Relaxed structures from a DFT study of SiCl adsorbed on Si-terminated NbSi2(10-12)

They can include metastable forms and reference structures, such as a clean host or a free molecule. Learned potentials proposed many of the starting structures, and made any amorphous part.

A slab (ClNb27Si61), relaxed in rev-vdW-DF2 with the first 45 atoms held:
89
Lattice="14.3393 0 0 -4.658 10.7008 0 0 0 22.5" pbc="T T F"
Si 10.837 1.617 6
Si 6.56 2.243 6.037
Si -0.275 5.184 6
Si 9.787 5.81 6.037
Si 2.952 8.751 6
Si -1.325 9.377 6.037
Si 13.782 0.504 6.487
Si 2.67 4.071 6.487
Si 5.897 7.638 6.487
Nb 8.364 0.541 6.881
Si 4.105 1.081 6.863
Nb 11.592 4.108 6.881
Si 7.332 4.648 6.863
Nb 0.479 7.674 6.881
Si 10.559 8.215 6.863
Nb 0.284 2.986 7.313
Nb 3.511 6.553 7.313
Nb 6.738 10.12 7.313
Nb 1.702 0.082 7.744
Nb 4.929 3.648 7.744
Nb 8.156 7.215 7.744
Si 9.119 3.031 7.763
Si -1.993 6.598 7.763
Si 1.234 10.165 7.763
Si 12.238 1.901 8.138
Si 1.126 5.468 8.138
Si 4.353 9.035 8.138
Si 6.803 2.023 8.588
Si 2.526 2.649 8.626
Si 10.03 5.59 8.588
Si 5.753 6.216 8.626
Si -1.082 9.157 8.588
Si 8.981 9.783 8.626
Si 9.748 0.911 9.076
Si -1.364 4.478 9.076
Si 1.863 8.045 9.076
Nb 4.331 0.947 9.47
Si 0.071 1.487 9.451
Nb 7.558 4.514 9.47
Si 3.298 5.054 9.451
Nb 10.785 8.081 9.47
Si 6.525 8.621 9.451
Nb 10.589 3.393 9.901
Nb -0.523 6.96 9.901
Nb 2.704 10.526 9.901
Nb 11.996 0.491 10.304
Si 5.106 3.438 10.315
Nb 0.904 4.055 10.342
Si 8.309 6.992 10.318
Nb 4.121 7.623 10.309
Si -2.806 10.562 10.323
Si 8.224 2.302 10.712
Si 11.449 5.872 10.712
Si 0.353 9.429 10.702
Si 2.789 2.447 11.175
Si 12.835 3.074 11.182
Si 1.709 6.636 11.187
Si 9.184 9.569 11.234
Si 4.95 10.195 11.175
Si 5.959 5.999 11.257
Si 5.712 1.299 11.713
Si 8.936 4.899 11.706
Si -2.181 8.465 11.708
Nb 3.54 4.978 12.031
Nb 6.762 8.515 12.042
Nb 0.333 1.386 12.058
Si 10.47 1.901 12.209
Si -0.687 5.485 12.224
Si 2.58 9.042 12.214
Nb 3.329 0.22 12.414
Nb 6.596 3.764 12.413
Nb 9.798 7.339 12.399
Si 12.301 0.22 12.94
Nb 7.958 0.887 12.867
Nb 11.191 4.452 12.864
Si 4.372 7.386 12.946
Nb 0.074 8.032 12.864
Si 1.17 3.94 12.968
Si 4.255 2.7 13.198
Si 7.415 6.193 13.219
Si -3.732 9.719 13.228
Si 12.801 2.598 13.584
Si 8.922 3.288 13.591
Si 1.781 6.287 13.615
Si -2.204 6.871 13.612
Si 4.931 9.75 13.575
Si 1.033 10.412 13.607
Si 2.118 1.973 14.009
Cl 1.691 1.85 16.043

A slab (ClNb27Si61), relaxed in rev-vdW-DF2 with the first 45 atoms held:
89
Lattice="14.3393 0 0 -4.658 10.7008 0 0 0 22.5" pbc="T T F"
Si 10.837 1.617 6
Si 6.56 2.243 6.037
Si -0.275 5.184 6
Si 9.787 5.81 6.037
Si 2.952 8.751 6
Si -1.325 9.377 6.037
Si 13.782 0.504 6.487
Si 2.67 4.071 6.487
Si 5.897 7.638 6.487
Nb 8.364 0.541 6.881
Si 4.105 1.081 6.863
Nb 11.592 4.108 6.881
Si 7.332 4.648 6.863
Nb 0.479 7.674 6.881
Si 10.559 8.215 6.863
Nb 0.284 2.986 7.313
Nb 3.511 6.553 7.313
Nb 6.738 10.12 7.313
Nb 1.702 0.082 7.744
Nb 4.929 3.648 7.744
Nb 8.156 7.215 7.744
Si 9.119 3.031 7.763
Si -1.993 6.598 7.763
Si 1.234 10.165 7.763
Si 12.238 1.901 8.138
Si 1.126 5.468 8.138
Si 4.353 9.035 8.138
Si 6.803 2.023 8.588
Si 2.526 2.649 8.626
Si 10.03 5.59 8.588
Si 5.753 6.216 8.626
Si -1.082 9.157 8.588
Si 8.981 9.783 8.626
Si 9.748 0.911 9.076
Si -1.364 4.478 9.076
Si 1.863 8.045 9.076
Nb 4.331 0.947 9.47
Si 0.071 1.487 9.451
Nb 7.558 4.514 9.47
Si 3.298 5.054 9.451
Nb 10.785 8.081 9.47
Si 6.525 8.621 9.451
Nb 10.589 3.393 9.901
Nb -0.523 6.96 9.901
Nb 2.704 10.526 9.901
Nb 12.006 0.494 10.311
Si 5.083 3.433 10.324
Nb 0.89 4.068 10.309
Si 8.316 6.991 10.32
Nb 4.121 7.619 10.303
Si -2.806 10.557 10.325
Si 8.221 2.305 10.715
Si 11.445 5.873 10.711
Si 0.333 9.425 10.708
Si 2.711 2.424 11.218
Si 12.835 3.066 11.175
Si 1.718 6.633 11.182
Si 4.963 10.172 11.151
Si 5.953 6.001 11.261
Si 9.178 9.562 11.252
Si 5.716 1.315 11.634
Si 8.931 4.885 11.713
Si -2.176 8.467 11.713
Nb 0.308 1.385 12.038
Nb 3.531 4.953 12.026
Nb 6.768 8.507 12.046
Si 10.46 1.89 12.195
Si -0.657 5.468 12.214
Si 2.61 9.031 12.223
Nb 3.357 0.224 12.41
Nb 6.581 3.75 12.44
Nb 9.816 7.334 12.406
Si 12.265 0.249 12.945
Nb 7.97 0.896 12.864
Nb 11.195 4.454 12.864
Nb 0.078 8.014 12.869
Si 1.129 3.802 12.951
Si 4.398 7.348 12.953
Si 4.211 2.716 13.206
Si 7.44 6.196 13.215
Si -3.698 9.777 13.207
Si 12.832 2.622 13.578
Si 8.967 3.299 13.632
Si 1.688 6.163 13.584
Si -2.188 6.863 13.61
Si 4.978 9.777 13.559
Si 0.993 10.388 13.559
Si 6.12 1.959 14.466
Cl 6.208 2.238 16.524
